Relaxed point defects in CaSi7N10 (Pc)

Each is one defect in a periodic cell, named by the atoms that it adds and removes. Nearby atoms may have rearranged, and its site needn't be the most stable one. Unless it was free, the lattice is the bulk crystal's, which may come from another functional.

One N vacancy (Ca4N39Si28, net moment 1 μB), relaxed in r2SCAN:
71
Lattice="6.8114 -6.7544 -0.0077 6.8114 6.7544 -0.0077 -16.187 0 9.2692" pbc="T T T"
Si 5.347 4.173 0.419
Si 5.325 -2.756 0.454
N 4.821 5.732 0.741
N 2.532 -3.556 0.914
N 4.937 -1.177 0.888
Si 10.227 -0.169 0.932
N 2.588 3.075 0.927
Si 3.629 -0.159 1.016
Si 8.127 -2.57 1.205
Si 1.366 -2.318 1.223
N 8.669 -0.945 1.323
N 2.041 -0.772 1.439
N 5.15 -3.973 1.69
N 5.236 3.019 1.71
Si 3.52 -4.214 2.192
Si 3.643 2.611 2.216
N 3.225 -5.886 2.324
N 3.63 0.9 2.416
Si 8.475 0.157 2.684
N 7.098 1.101 2.693
N 0.62 3.768 2.749
N 0.701 -2.729 2.782
Si -0.358 -4.105 2.884
Si 1.959 0.307 2.868
Si -0.404 2.299 2.86
N 3.232 -3.481 3.706
N 3.232 3.406 3.679
Si 1.861 -2.493 4.041
Si 1.732 4.205 3.995
N -4.982 -0.821 4.136
N 2.219 -0.819 4.218
Ca 5.37 0.055 4.205
N -1.088 -4.086 4.522
N -1.08 2.38 4.573
Ca -1.368 -0.238 4.919
Si -2.753 -3.998 5.082
Si -2.759 2.579 5.085
N -5.536 -3.145 5.548
N -3.147 -5.565 5.563
Si -4.697 0.149 5.554
Si 2.351 0.172 5.641
N -3.275 1.033 5.598
N -5.525 3.655 5.557
Si 0.097 2.417 5.839
Si -6.774 2.521 5.832
N -6.241 0.902 5.953
N 0.76 0.853 5.993
N -2.897 -2.736 6.321
N -2.88 3.781 6.352
Si -4.549 -2.551 6.83
Si -4.491 4.151 6.849
N -4.831 -0.864 6.984
N -4.634 5.852 7.05
N -0.892 -0.975 7.253
Si -6.434 -0.16 7.345
N -7.396 -3.998 7.41
N -7.801 -1.098 7.393
N -7.465 2.893 7.385
Si -6.221 6.584 7.408
Si -8.47 -2.632 7.54
Si -8.472 4.291 7.537
N -4.83 -3.341 8.313
N -4.873 3.34 8.309
Ca -3.104 0.207 8.521
Si -6.241 -4.272 8.673
Si -6.363 2.538 8.661
N -12.764 0.792 8.829
N -6.228 0.82 8.773
Ca -9.467 -0.053 8.987
N -9.19 -2.688 9.169
N -9.164 4.365 9.167
